Relaxed structures from a DFT study of these cases:
- MoOCl4 adsorbed on a full inhibitor layer of trimethoxy(propyl)silane (bound by Si(nPr)(OMe)3 + H* → SiC5H13O2* + CH4O; 2.8 per nm²) on amorphous SiO2 with 4.1 OH per nm²
- the reaction O-[C5H13O2Si]* + MoOCl4 → O-MoOCl3* + [C5H13O2Si]Cl at a full inhibitor layer of trimethoxy(propyl)silane (bound by Si(nPr)(OMe)3 + H* → SiC5H13O2* + CH4O; 2.8 per nm²) on amorphous SiO2 with 4.1 OH per nm²
- the reaction O-H* + MoOCl4 → O-MoOCl3* + HCl at a full inhibitor layer of trimethoxy(propyl)silane (bound by Si(nPr)(OMe)3 + H* → SiC5H13O2* + CH4O; 2.8 per nm²) on amorphous SiO2 with 4.1 OH per nm²
- MoOCl4 adsorbed on a full inhibitor layer of trimethoxy(propyl)silane (bound by Si(nPr)(OMe)3 + H* → SiC5H13O2* + CH4O; 2.8 per nm²), less one molecule per cell, on amorphous SiO2 with 4.1 OH per nm²
- the reaction O-H* + MoOCl4 → O-MoOCl3* + HCl at a full inhibitor layer of trimethoxy(propyl)silane (bound by Si(nPr)(OMe)3 + H* → SiC5H13O2* + CH4O; 2.8 per nm²), less one molecule per cell, on amorphous SiO2 with 4.1 OH per nm²
- the reaction O-[C5H13O2Si]* + MoOCl4 → O-MoCl4(O[C5H13O2Si])* at a full inhibitor layer of trimethoxy(propyl)silane (bound by Si(nPr)(OMe)3 + H* → SiC5H13O2* + CH4O; 2.8 per nm²), less one molecule per cell, on amorphous SiO2 with 4.1 OH per nm²

They can include metastable forms and reference structures, such as a clean host or a free molecule. Learned potentials proposed many of the starting structures, and made any amorphous part.

A slab (C20Cl4H60MoO69Si33), relaxed in r2SCAN+rVV10 with the first 34 atoms held:
187
Lattice="12.0481 0 0 -0.1842 12.0409 0 0 0 30" pbc="T T F"
H 6.495 8.504 6
H 1.397 2.37 6.221
H 5.891 4.253 6.189
H 11.44 11.547 6.236
O 0.269 11.591 6.618
O 0.771 2.226 6.933
O 8.161 3.645 7.092
H 10.633 4.226 7.212
Si 6.606 3.958 7.436
Si 6.571 8.685 7.449
Si 0.771 0.764 7.654
O 7.192 10.182 7.744
H 2.94 4.14 7.884
Si 9.444 3.98 8.027
O 5.941 2.668 8.148
O 7.549 7.546 8.092
O 5.076 8.57 8.086
O 2.237 0.405 8.21
O 6.488 5.182 8.481
O 9.145 0.083 8.704
O 11.695 0.874 8.784
O 9.067 5.368 8.81
O 3.884 10.753 8.875
O 9.703 2.679 8.951
Si 7.654 6.183 8.968
Si 7.948 10.878 9.001
Si 3.326 0.06 9.346
Si 10.2 1.178 9.301
Si 4.285 9.267 9.312
O 8.806 9.659 9.647
O 2.968 8.441 9.835
O 6.863 11.426 10.101
O 5.329 9.28 10.562
O 2.308 11.819 10.685
Si 3.021 4.303 9.326
O 3.061 5.898 9.455
O 4.472 1.157 9.659
Si 5.36 2.508 9.658
O 4.373 3.73 9.997
O 1.788 3.631 10.141
O 7.317 6.457 10.521
Si 2.867 7.02 10.567
O 6.544 2.609 10.763
O 10.35 1.113 10.906
O 1.413 6.772 11.247
Si 9.179 9.473 11.221
O 10.646 10.058 11.485
O 11.732 3.293 11.567
O 4.129 7.043 11.599
Si 1.299 3.337 11.658
O 9.02 7.958 11.739
Si 7.103 11.486 11.715
O 9.033 3.179 11.754
Si 10.448 2.381 11.927
Si 4.995 8.396 11.922
Si 7.601 2.442 11.976
Si 7.692 7.049 11.974
Si 1.978 0.312 12.112
O 7.944 0.864 12.071
O 8.141 10.334 12.101
O 1.971 1.945 12.19
O 0.289 11.865 12.346
O 6.42 7.929 12.528
O 1.73 4.584 12.64
Si 1.182 6.126 12.719
O 5.864 11.306 12.75
Si 11.365 10.668 12.793
O 4.029 9.271 12.884
O 8.02 5.891 13.03
O 2.717 11.635 13.233
O 11.723 6.114 13.312
O 0.188 9.41 13.328
O 10.716 1.858 13.424
O 7.028 2.83 13.437
O 1.921 7.223 13.683
O 10.301 11.32 13.846
Si 3.337 10.305 13.922
Si 1.102 8.51 14.309
H 5.369 4.905 14.433
Si 5.886 11.367 14.392
Si 10.222 0.763 14.5
H 4.369 3.434 14.47
O 9.188 4.161 14.635
Si 8.539 5.646 14.555
H 3.618 5.016 14.745
Si 7.305 2.003 14.823
O 2.258 9.505 14.829
O 6.162 0.849 14.869
O 8.698 1.159 14.888
H 1.012 2.355 14.859
C 4.518 4.423 14.917
Si 11.302 6.482 14.857
O 9.721 6.74 14.87
O 4.465 10.819 14.944
H 2.625 1.602 14.996
O 7.016 10.418 15.044
H 4.238 7.796 15.146
O 0.068 7.824 15.354
H 10.015 9.422 15.436
C 1.863 2.18 15.525
H 9.583 3.916 15.493
O 7.346 5.785 15.619
H 2.288 3.144 15.811
O 11.773 5.29 15.839
H 6.944 6.663 15.783
O 11.075 0.867 15.856
O 7.035 2.93 16.103
O 6.057 8.073 16.08
C 4.65 7.86 16.153
O 4.727 4.338 16.324
Si 6.951 9.419 16.348
C 9.618 9.51 16.444
O 8.413 8.768 16.562
O 0.387 10.971 16.602
O 1.466 1.503 16.71
H 4.473 6.909 16.659
H 4.151 8.669 16.692
H 9.467 10.571 16.67
H 4.516 1.348 16.817
Si 0.202 0.501 16.91
Si 5.791 3.365 17.093
H 2.423 5.494 17.098
H 10.346 9.104 17.145
O 10.369 3.634 17.166
H 1.233 9.219 17.241
H 2.311 10.628 17.324
Si 11.401 4.89 17.376
C 1.282 10.284 17.468
H 5.395 10.846 17.583
C 4.984 1.804 17.697
C 6.35 10.366 17.827
H 5.778 1.108 17.993
H 9.23 2.147 17.985
H 1.314 3.577 18.048
H 5.975 6.173 17.995
H 1.46 6.645 17.991
H 7.059 11.193 17.972
C 1.95 5.667 18.069
O 10.53 6.069 18.1
C 9.486 3.185 18.197
H 8.577 3.78 18.202
C 0.907 4.556 18.316
H 7.671 5.753 18.274
O 6.338 4.164 18.398
H 11.551 7.834 18.501
H 1 10.423 18.517
H 3.265 2.742 18.623
C 6.644 5.538 18.578
H 9.543 12.022 18.564
C 11.765 0.688 18.689
H 3.333 1.02 18.839
C 3.957 1.921 18.831
H 11.537 1.743 18.867
H 7.839 8.136 18.903
H 3.704 6.572 18.979
C 10.983 7.051 19.013
H 5.438 8.806 19.022
H 10.688 10.79 19.028
C 6.217 9.57 19.134
H 9.96 3.244 19.181
H 3.606 4.825 19.199
C 3.014 5.742 19.154
C 10.433 11.845 19.179
H 0.617 0.495 19.29
H 0.668 4.501 19.387
H 10.11 7.505 19.484
H 6.522 5.771 19.638
C 7.508 8.907 19.601
H 8.316 9.642 19.676
H 11.617 6.615 19.792
H 5.867 10.247 19.919
O 3.317 10.678 19.874
H 2.556 5.894 20.136
C 4.595 2.104 20.201
H 5.211 3.004 20.235
H 5.243 1.254 20.438
C 10.276 0.041 20.645
H 7.377 8.451 20.584
H 10.006 1.086 20.816
H 3.839 2.175 20.988
H 9.257 11.46 20.974
Cl 0.848 9.263 21.176
H 10.951 11.855 21.282
Mo 2.88 10.315 21.424
Cl 3.759 8.234 21.776
Cl 1.871 0.104 22.103
Cl 4.605 11.122 22.689

A slab (C20Cl4H60MoO69Si33), relaxed in r2SCAN+rVV10 with the first 34 atoms held:
187
Lattice="12.0481 0 0 -0.1842 12.0409 0 0 0 30" pbc="T T F"
H 6.495 8.504 6
H 1.397 2.37 6.221
H 5.891 4.253 6.189
H 11.44 11.547 6.236
O 0.269 11.591 6.618
O 0.771 2.226 6.933
O 8.161 3.645 7.092
H 10.633 4.226 7.212
Si 6.606 3.958 7.436
Si 6.571 8.685 7.449
Si 0.771 0.764 7.654
O 7.192 10.182 7.744
H 2.94 4.14 7.884
Si 9.444 3.98 8.027
O 5.941 2.668 8.148
O 7.549 7.546 8.092
O 5.076 8.57 8.086
O 2.237 0.405 8.21
O 6.488 5.182 8.481
O 9.145 0.083 8.704
O 11.695 0.874 8.784
O 9.067 5.368 8.81
O 3.884 10.753 8.875
O 9.703 2.679 8.951
Si 7.654 6.183 8.968
Si 7.948 10.878 9.001
Si 3.326 0.06 9.346
Si 10.2 1.178 9.301
Si 4.285 9.267 9.312
O 8.806 9.659 9.647
O 2.968 8.441 9.835
O 6.863 11.426 10.101
O 5.329 9.28 10.562
O 2.308 11.819 10.685
Si 3.015 4.3 9.326
O 3.043 5.896 9.458
O 4.47 1.159 9.659
Si 5.358 2.511 9.658
O 4.372 3.735 9.994
O 1.789 3.615 10.138
O 7.299 6.469 10.513
Si 2.861 7.021 10.569
O 6.537 2.617 10.767
O 10.352 1.108 10.906
Si 9.185 9.474 11.222
O 1.412 6.774 11.259
O 10.653 10.042 11.51
O 11.733 3.292 11.568
O 4.129 7.041 11.595
O 9.033 3.179 11.733
Si 1.302 3.327 11.658
O 9.01 7.958 11.735
Si 7.105 11.485 11.717
Si 10.446 2.381 11.92
Si 4.986 8.4 11.919
Si 7.6 2.448 11.973
Si 7.674 7.061 11.963
Si 1.981 0.302 12.118
O 7.936 0.869 12.064
O 8.156 10.344 12.102
O 1.964 1.934 12.198
O 0.297 11.842 12.352
O 6.412 7.943 12.529
O 1.744 4.575 12.633
Si 1.195 6.114 12.728
Si 11.375 10.653 12.821
O 5.881 11.287 12.765
O 4.008 9.273 12.869
O 7.985 5.887 13.004
O 2.721 11.63 13.243
O 11.743 6.084 13.338
O 10.705 1.864 13.419
O 7.046 2.838 13.442
O 0.184 9.388 13.364
O 1.939 7.209 13.691
Si 3.338 10.298 13.929
O 10.33 11.323 13.882
Si 1.117 8.488 14.33
Si 5.896 11.364 14.408
Si 10.222 0.772 14.507
H 4.41 3.387 14.538
O 9.243 4.157 14.533
H 5.391 4.868 14.45
Si 8.564 5.636 14.501
Si 7.3 1.989 14.821
H 3.646 4.967 14.789
O 9.717 6.759 14.81
O 2.268 9.49 14.846
O 6.136 0.855 14.863
O 8.681 1.127 14.862
H 1.104 2.457 14.937
Si 11.295 6.473 14.872
H 4.459 7.681 14.882
O 4.478 10.794 14.944
H 10.055 4.059 15.043
C 4.555 4.387 14.96
O 7.035 10.45 15.099
H 2.58 1.505 15.256
H 9.724 9.287 15.325
O 0.099 7.779 15.378
O 7.402 5.73 15.601
C 1.881 2.236 15.677
O 11.633 5.211 15.842
H 7.017 6.622 15.764
O 11.049 0.967 15.868
H 2.425 3.155 15.896
C 4.793 7.721 15.92
O 6.185 8.032 15.968
O 7.063 2.912 16.103
O 4.783 4.336 16.365
H 4.648 6.739 16.372
Si 6.904 9.449 16.4
C 9.628 9.478 16.392
H 4.199 8.462 16.457
H 9.732 10.55 16.57
O 0.462 11.181 16.621
O 1.318 1.763 16.892
H 10.419 8.948 16.918
O 8.38 9.002 16.881
Si 0.13 0.654 17
H 2.332 6.489 16.967
Si 5.896 3.421 17.141
H 4.723 1.264 17.215
H 8.983 4.274 17.243
H 2.384 10.697 17.245
H 9.4 2.553 17.298
H 1.169 9.408 17.36
Si 11.597 5.157 17.496
H 4.915 10.335 17.547
C 1.34 10.477 17.488
H 9.066 0.092 17.78
C 9.495 3.504 17.822
O 10.691 6.483 17.818
C 5.971 10.207 17.809
H 6.122 6.265 17.936
C 5.116 1.959 17.968
O 10.879 3.798 18.006
H 1.769 4.298 17.963
C 2.028 6.458 18.019
H 6.35 11.22 17.984
H 7.825 5.886 18.211
H 1.401 7.341 18.178
C 1.213 5.188 18.274
H 3.193 2.823 18.395
O 6.529 4.275 18.368
H 5.91 1.415 18.498
C 6.806 5.653 18.525
H 1.162 10.732 18.538
H 3.932 5.702 18.713
C 11.615 0.728 18.762
H 9.008 3.429 18.796
H 3.801 7.469 18.775
C 3.254 6.534 18.917
H 5.756 8.347 18.89
H 10.724 10.715 18.866
C 8.998 12.005 18.86
H 11.237 1.734 18.96
C 4.009 2.355 18.951
H 9.721 7.81 19.024
H 3.073 0.407 19.062
C 10.428 6.984 19.117
C 6.102 9.366 19.086
H 8.336 11.197 19.174
C 10.441 11.705 19.245
H 0.498 0.663 19.34
H 8.839 0.888 19.332
H 1.052 5.065 19.354
H 7.16 9.268 19.351
H 4.39 3.111 19.645
H 6.683 5.904 19.582
H 11.348 7.352 19.581
C 3.455 1.177 19.738
H 9.992 6.216 19.766
H 2.962 6.477 19.97
H 4.261 10.026 20.023
O 1.416 8.856 20.292
C 5.326 9.945 20.26
H 10.5 11.63 20.337
H 4.227 0.718 20.361
H 2.636 1.487 20.392
H 5.682 10.949 20.504
H 5.427 9.325 21.153
Mo 0.98 9.064 21.873
Cl 10.742 9.125 21.931
Cl 0.907 11.349 22.018
Cl 0.795 6.882 22.565
Cl 2.907 9.159 23.087

A slab (C20Cl4H60MoO69Si33), relaxed in r2SCAN+rVV10 with the first 34 atoms held:
187
Lattice="12.0481 0 0 -0.1842 12.0409 0 0 0 30" pbc="T T F"
H 6.495 8.504 6
H 1.397 2.37 6.221
H 5.891 4.253 6.189
H 11.44 11.547 6.236
O 0.269 11.591 6.618
O 0.771 2.226 6.933
O 8.161 3.645 7.092
H 10.633 4.226 7.212
Si 6.606 3.958 7.436
Si 6.571 8.685 7.449
Si 0.771 0.764 7.654
O 7.192 10.182 7.744
H 2.94 4.14 7.884
Si 9.444 3.98 8.027
O 5.941 2.668 8.148
O 7.549 7.546 8.092
O 5.076 8.57 8.086
O 2.237 0.405 8.21
O 6.488 5.182 8.481
O 9.145 0.083 8.704
O 11.695 0.874 8.784
O 9.067 5.368 8.81
O 3.884 10.753 8.875
O 9.703 2.679 8.951
Si 7.654 6.183 8.968
Si 7.948 10.878 9.001
Si 3.326 0.06 9.346
Si 10.2 1.178 9.301
Si 4.285 9.267 9.312
O 8.806 9.659 9.647
O 2.968 8.441 9.835
O 6.863 11.426 10.101
O 5.329 9.28 10.562
O 2.308 11.819 10.685
Si 3.015 4.302 9.328
O 3.028 5.897 9.468
O 4.469 1.162 9.66
Si 5.359 2.513 9.661
O 4.376 3.741 9.991
O 1.793 3.611 10.143
O 7.302 6.467 10.514
Si 2.856 7.025 10.578
O 6.53 2.618 10.783
O 10.352 1.108 10.904
Si 9.185 9.47 11.22
O 1.41 6.788 11.281
O 10.657 10.038 11.489
O 11.732 3.299 11.559
O 4.128 7.044 11.599
O 9.033 3.177 11.735
Si 1.299 3.331 11.662
O 9.015 7.955 11.736
Si 7.106 11.482 11.717
Si 10.449 2.383 11.915
Si 4.987 8.4 11.923
Si 7.603 2.444 11.983
Si 7.676 7.059 11.964
Si 1.984 0.307 12.115
O 7.939 0.865 12.061
O 8.157 10.341 12.102
O 1.963 1.939 12.205
O 0.299 11.846 12.334
O 6.415 7.945 12.526
O 1.737 4.58 12.639
Si 1.191 6.118 12.747
Si 11.392 10.642 12.793
O 5.88 11.289 12.767
O 4.014 9.267 12.885
O 7.981 5.887 13.01
O 2.725 11.629 13.233
O 0.217 9.382 13.316
O 10.724 1.854 13.405
O 11.738 6.086 13.357
O 7.075 2.82 13.466
O 1.934 7.205 13.721
Si 3.335 10.301 13.931
O 10.355 11.299 13.866
Si 1.114 8.501 14.33
Si 5.895 11.352 14.411
Si 10.268 0.75 14.488
O 9.27 4.177 14.529
Si 8.554 5.639 14.51
H 5.269 4.803 14.6
H 4.486 3.208 14.656
Si 7.357 1.956 14.833
O 9.695 6.778 14.823
O 6.178 0.837 14.884
O 8.726 1.08 14.853
Si 11.276 6.501 14.879
O 2.256 9.511 14.854
O 4.468 10.807 14.95
H 3.539 4.661 15.018
H 4.243 7.597 15.01
H 1.779 1.723 15.061
H 10.009 4.078 15.141
C 4.523 4.199 15.122
O 7.006 10.397 15.087
H 9.831 9.338 15.32
O 0.067 7.822 15.365
O 7.389 5.708 15.611
H 6.936 6.574 15.732
O 11.132 0.952 15.824
H 2.783 0.479 15.853
O 11.588 5.294 15.912
O 6.064 7.974 15.905
C 2.291 1.446 15.99
C 4.669 7.687 16.01
O 7.187 2.862 16.139
H 3.052 2.196 16.205
Si 6.875 9.337 16.339
C 9.546 9.5 16.356
O 4.825 4.118 16.51
H 4.549 6.733 16.528
H 9.41 10.573 16.519
H 4.14 8.472 16.555
O 8.359 8.774 16.659
O 0.217 10.965 16.712
H 2.271 5.609 16.98
H 10.344 9.145 17.006
Si 0.04 0.487 17.061
O 1.385 1.41 17.087
H 9.674 2.867 17.227
Si 6.024 3.268 17.226
H 5.082 1.011 17.267
H 1.959 3.916 17.297
H 9.269 4.59 17.344
H 2.062 10.282 17.382
Si -0.042 5.223 17.519
H 0.703 9.143 17.532
C 0.997 10.191 17.619
C 1.766 4.926 17.676
H 5.104 10.459 17.657
C 9.755 3.756 17.859
H 9.628 7.091 17.871
C 6.113 10.08 17.854
H 9.235 0.438 18.017
C 5.381 1.732 18.037
H 6.709 10.958 18.137
O 11.125 4.013 18.157
H 5.694 5.987 18.169
H 7.466 6.053 18.172
O 11.64 6.648 18.236
H 3.397 2.47 18.429
O 6.649 4.164 18.428
H 6.211 1.264 18.584
C 6.596 5.565 18.619
C 11.27 0.727 18.7
C 10.336 6.981 18.7
H 5.491 8.2 18.724
H 0.84 10.512 18.654
H 9.212 3.579 18.788
H 9.748 11.069 18.79
H 3.372 0.004 18.917
C 9.871 0.12 18.854
H 11.24 1.809 18.87
C 4.21 2 18.987
H 3.433 4.881 19.035
C 6.092 9.069 19.011
C 2.357 5.078 19.083
H 10.397 7.936 19.227
H 7.107 8.692 19.18
H 2.246 6.117 19.407
H 9.963 6.221 19.395
H 11.932 0.334 19.482
C 3.683 0.742 19.662
H 4.515 2.725 19.75
H 6.58 5.764 19.693
H 1.763 3.111 19.779
O 2.088 8.595 19.895
C 1.712 4.152 20.107
C 9.203 0.513 20.166
H 9.077 1.597 20.23
H 0.655 4.391 20.248
H 4.511 9.998 20.157
H 8.217 0.055 20.269
H 4.451 0.283 20.289
H 2.818 0.959 20.295
C 5.535 9.649 20.303
H 6.126 10.506 20.638
H 9.809 0.201 21.02
H 2.207 4.23 21.078
H 5.529 8.909 21.106
Cl 11.69 9.946 21.205
Mo 1.52 8.63 21.447
Cl 0.08 6.884 21.693
Cl 2.492 10.439 22.439
Cl 3.079 7.341 22.527

A slab (C20H60O68Si33), relaxed in r2SCAN+rVV10 with the first 34 atoms held:
181
Lattice="12.0481 0 0 -0.1842 12.0409 0 0 0 30" pbc="T T F"
H 6.495 8.504 6
H 1.397 2.37 6.221
H 5.891 4.253 6.189
H 11.44 11.547 6.235
O 0.269 11.591 6.618
O 0.771 2.226 6.933
O 8.161 3.645 7.092
H 10.633 4.226 7.212
Si 6.606 3.958 7.436
Si 6.571 8.685 7.449
Si 0.771 0.764 7.654
O 7.192 10.182 7.744
H 2.94 4.14 7.884
Si 9.444 3.98 8.027
O 5.941 2.668 8.148
O 7.549 7.546 8.092
O 5.076 8.57 8.086
O 2.237 0.405 8.21
O 6.488 5.182 8.481
O 9.145 0.083 8.704
O 11.695 0.874 8.784
O 9.067 5.368 8.81
O 3.884 10.753 8.875
O 9.703 2.679 8.951
Si 7.654 6.183 8.968
Si 7.948 10.878 9.001
Si 3.326 0.06 9.346
Si 10.2 1.178 9.301
Si 4.285 9.267 9.312
O 8.806 9.659 9.647
O 2.968 8.441 9.835
O 6.863 11.426 10.101
O 5.329 9.28 10.562
O 2.308 11.819 10.685
Si 3.016 4.301 9.328
O 3.037 5.896 9.466
O 4.47 1.161 9.66
Si 5.361 2.512 9.662
O 4.376 3.738 9.992
O 1.794 3.615 10.146
O 7.298 6.469 10.512
Si 2.86 7.024 10.576
O 6.532 2.616 10.785
O 10.351 1.107 10.904
Si 9.185 9.467 11.218
O 1.415 6.784 11.277
O 10.659 10.029 11.483
O 11.732 3.295 11.562
O 4.129 7.045 11.6
O 9.035 3.173 11.74
Si 1.299 3.33 11.663
O 9.011 7.953 11.735
Si 7.107 11.481 11.717
Si 10.45 2.377 11.92
Si 4.987 8.402 11.924
Si 7.604 2.441 11.987
Si 7.673 7.059 11.962
Si 1.98 0.307 12.113
O 7.941 0.863 12.063
O 8.159 10.34 12.101
O 1.964 1.939 12.205
O 0.294 11.849 12.324
O 6.414 7.945 12.527
O 1.733 4.579 12.643
Si 1.189 6.118 12.742
Si 11.395 10.639 12.783
O 5.882 11.289 12.767
O 4.012 9.269 12.886
O 7.978 5.882 13.003
O 2.714 11.627 13.235
O 11.73 6.094 13.34
O 0.232 9.386 13.302
O 10.728 1.845 13.409
O 7.078 2.813 13.472
O 1.933 7.202 13.719
Si 3.331 10.301 13.932
O 10.355 11.286 13.858
Si 1.115 8.5 14.325
Si 5.894 11.349 14.412
Si 10.273 0.735 14.488
O 9.277 4.174 14.519
Si 8.552 5.631 14.5
H 5.268 4.758 14.576
H 4.489 3.164 14.696
Si 7.365 1.948 14.838
O 9.687 6.776 14.817
O 6.185 0.83 14.892
O 8.733 1.071 14.856
Si 11.27 6.504 14.864
O 2.256 9.508 14.859
O 4.463 10.813 14.948
H 3.545 4.626 15.022
H 4.247 7.57 14.982
H 1.775 1.729 15.113
H 10.021 4.082 15.126
C 4.531 4.17 15.128
O 6.997 10.383 15.085
H 9.786 9.3 15.308
O 0.055 7.828 15.351
O 7.386 5.695 15.6
H 6.932 6.559 15.722
O 11.143 0.916 15.822
H 2.754 0.46 15.896
O 11.593 5.293 15.888
O 6.055 7.961 15.898
C 2.274 1.432 16.042
C 4.662 7.665 15.987
O 7.202 2.853 16.146
H 3.044 2.168 16.274
Si 6.852 9.33 16.34
C 9.525 9.483 16.347
O 4.853 4.137 16.513
H 4.542 6.712 16.506
H 4.12 8.448 16.522
H 9.408 10.559 16.494
O 8.334 8.78 16.69
O 0.205 10.939 16.773
H 2.271 5.62 16.867
H 10.331 9.126 16.985
Si 0.018 0.466 17.088
O 1.358 1.394 17.13
H 9.75 2.896 17.152
Si 6.05 3.287 17.234
H 5.072 1.045 17.314
H 1.997 3.958 17.335
H 9.301 4.6 17.363
Si -0.023 5.246 17.492
H 0.719 9.105 17.532
H 2.047 10.289 17.479
C 1.794 4.993 17.631
H 5.04 10.442 17.596
C 0.979 10.156 17.676
C 9.808 3.751 17.831
C 6.048 10.08 17.829
H 9.176 0.6 17.935
H 9.609 7.096 17.957
C 5.387 1.774 18.07
O 11.171 4.027 18.149
H 7.512 6.072 18.118
H 6.621 10.972 18.115
H 5.743 6.016 18.165
O 11.64 6.671 18.193
O 6.692 4.191 18.42
H 3.428 2.588 18.453
H 6.206 1.301 18.626
C 6.654 5.594 18.595
C 11.198 0.715 18.702
H 9.27 3.51 18.747
C 10.363 6.977 18.741
H 5.443 8.197 18.704
H 0.78 10.422 18.72
H 9.562 11.152 18.659
C 9.755 0.199 18.776
H 3.318 0.124 18.932
H 11.231 1.79 18.909
C 4.221 2.086 19.014
H 3.482 5.049 18.961
C 2.412 5.277 19.005
C 6.004 9.089 19.002
H 2.326 6.346 19.228
H 7.02 8.746 19.222
H 10.446 7.92 19.284
H 10.041 6.198 19.438
H 11.798 0.252 19.496
C 3.646 0.847 19.684
H 6.669 5.806 19.666
H 4.55 2.799 19.778
H 1.757 3.407 19.889
H 8.041 0.189 20.118
C 9.066 0.567 20.085
C 1.763 4.473 20.126
H 4.337 9.97 20.068
H 9.027 1.651 20.216
H 4.393 0.361 20.314
H 2.783 1.092 20.308
H 0.723 4.775 20.277
C 5.37 9.672 20.258
H 5.912 10.558 20.595
H 9.604 0.15 20.94
H 2.291 4.609 21.071
H 5.368 8.948 21.075

A slab (C20H60O68Si33), relaxed in r2SCAN+rVV10 with the first 34 atoms held:
181
Lattice="12.0481 0 0 -0.1842 12.0409 0 0 0 30" pbc="T T F"
H 6.495 8.504 6
H 1.397 2.37 6.221
H 5.891 4.253 6.189
H 11.44 11.547 6.235
O 0.269 11.591 6.618
O 0.771 2.226 6.933
O 8.161 3.645 7.092
H 10.633 4.226 7.212
Si 6.606 3.958 7.436
Si 6.571 8.685 7.449
Si 0.771 0.764 7.654
O 7.192 10.182 7.744
H 2.94 4.14 7.884
Si 9.444 3.98 8.027
O 5.941 2.668 8.148
O 7.549 7.546 8.092
O 5.076 8.57 8.086
O 2.237 0.405 8.21
O 6.488 5.182 8.481
O 9.145 0.083 8.704
O 11.695 0.874 8.784
O 9.067 5.368 8.81
O 3.884 10.753 8.875
O 9.703 2.679 8.951
Si 7.654 6.183 8.968
Si 7.948 10.878 9.001
Si 3.326 0.06 9.346
Si 10.2 1.178 9.301
Si 4.285 9.267 9.312
O 8.806 9.659 9.647
O 2.968 8.441 9.835
O 6.863 11.426 10.101
O 5.329 9.28 10.562
O 2.308 11.819 10.685
Si 3.015 4.3 9.327
O 3.039 5.896 9.461
O 4.47 1.16 9.659
Si 5.359 2.511 9.659
O 4.374 3.736 9.993
O 1.791 3.614 10.142
O 7.301 6.468 10.512
Si 2.859 7.022 10.572
O 6.535 2.615 10.774
O 10.353 1.108 10.905
Si 9.184 9.474 11.221
O 1.412 6.777 11.268
O 10.653 10.045 11.503
O 11.735 3.292 11.571
O 4.129 7.041 11.596
O 9.035 3.175 11.737
Si 1.303 3.327 11.661
O 9.014 7.958 11.733
Si 7.105 11.484 11.717
Si 10.449 2.377 11.923
Si 4.988 8.399 11.92
Si 7.603 2.444 11.979
Si 7.678 7.06 11.962
Si 1.981 0.304 12.117
O 7.939 0.865 12.065
O 8.153 10.341 12.102
O 1.967 1.935 12.201
O 0.297 11.845 12.347
O 6.414 7.941 12.527
O 1.745 4.575 12.637
Si 1.196 6.114 12.738
Si 11.381 10.649 12.812
O 5.877 11.291 12.762
O 4.014 9.27 12.876
O 7.993 5.888 13.003
O 2.722 11.627 13.237
O 0.199 9.386 13.342
O 10.714 1.853 13.419
O 11.745 6.082 13.352
O 7.056 2.827 13.452
O 1.941 7.21 13.7
Si 3.338 10.298 13.93
O 10.34 11.309 13.882
Si 1.118 8.494 14.327
Si 5.896 11.355 14.406
Si 10.24 0.758 14.507
O 9.265 4.162 14.518
H 5.356 4.864 14.454
Si 8.569 5.634 14.499
H 4.464 3.33 14.558
Si 7.32 1.975 14.828
H 3.611 4.862 14.818
O 9.715 6.761 14.822
O 2.264 9.5 14.849
O 6.158 0.841 14.875
O 8.7 1.113 14.865
Si 11.295 6.484 14.882
H 4.365 7.625 14.894
O 4.473 10.802 14.945
H 1.264 2.445 15.043
C 4.555 4.338 14.977
H 10.041 4.057 15.08
O 7.022 10.414 15.078
H 2.533 1.214 15.289
H 9.749 9.33 15.348
O 0.09 7.801 15.374
O 7.402 5.711 15.595
H 6.986 6.592 15.739
C 1.988 2.04 15.759
O 11.075 0.95 15.864
O 11.646 5.247 15.876
C 4.729 7.686 15.921
O 6.122 7.994 15.92
H 2.701 2.822 16.021
O 7.099 2.895 16.117
O 4.808 4.306 16.378
H 4.592 6.715 16.399
Si 6.871 9.391 16.361
C 9.581 9.467 16.414
H 4.154 8.442 16.458
H 9.604 10.535 16.64
O 0.357 11.074 16.665
O 8.341 8.887 16.805
Si 0.103 0.574 17.031
O 1.348 1.62 16.956
H 10.373 8.963 16.965
H 4.76 1.243 17.207
H 9.527 2.668 17.167
Si 5.927 3.397 17.154
H 9.072 4.382 17.25
H 2.225 6.874 17.204
H 0.954 9.246 17.358
H 2.226 10.488 17.362
Si 11.676 5.209 17.53
C 1.164 10.3 17.545
H 4.898 10.248 17.556
H 8.975 0.226 17.747
H 1.936 4.46 17.687
C 9.572 3.569 17.781
C 5.967 10.162 17.782
H 6.141 6.241 17.911
O 10.82 6.559 17.887
H 6.314 11.193 17.909
C 5.146 1.93 17.97
O 10.936 3.873 18.076
C 1.331 5.196 18.227
H 7.838 5.882 18.235
C 2.038 6.554 18.236
H 3.229 2.814 18.413
O 6.556 4.259 18.376
H 5.937 1.379 18.498
C 6.813 5.641 18.525
H 4.006 5.744 18.597
H 0.942 10.517 18.595
H 9.033 3.394 18.712
H 1.38 7.316 18.668
C 9.068 0.109 18.831
C 11.551 0.692 18.778
H 5.852 8.334 18.93
H 10.508 10.738 18.866
H 3.062 0.375 18.964
H 11.24 1.724 18.965
C 4.033 2.307 18.954
C 3.344 6.506 19.012
H 3.865 7.466 18.988
H 9.577 7.681 19.047
C 6.173 9.37 19.079
C 10.372 6.944 19.176
H 8.154 11.406 19.154
C 10.292 11.743 19.245
H 8.793 1.066 19.281
H 1.254 4.812 19.252
H 7.244 9.312 19.303
H 0.414 0.565 19.375
H 6.661 5.903 19.575
C 3.451 1.102 19.681
H 4.419 3.026 19.683
H 9.976 6.09 19.735
H 11.187 7.396 19.753
H 3.161 6.252 20.059
H 4.355 10.024 20.063
H 4.212 0.602 20.284
H 2.633 1.393 20.344
C 5.428 9.968 20.264
H 10.323 11.665 20.336
H 5.776 10.985 20.464
H 5.572 9.377 21.171
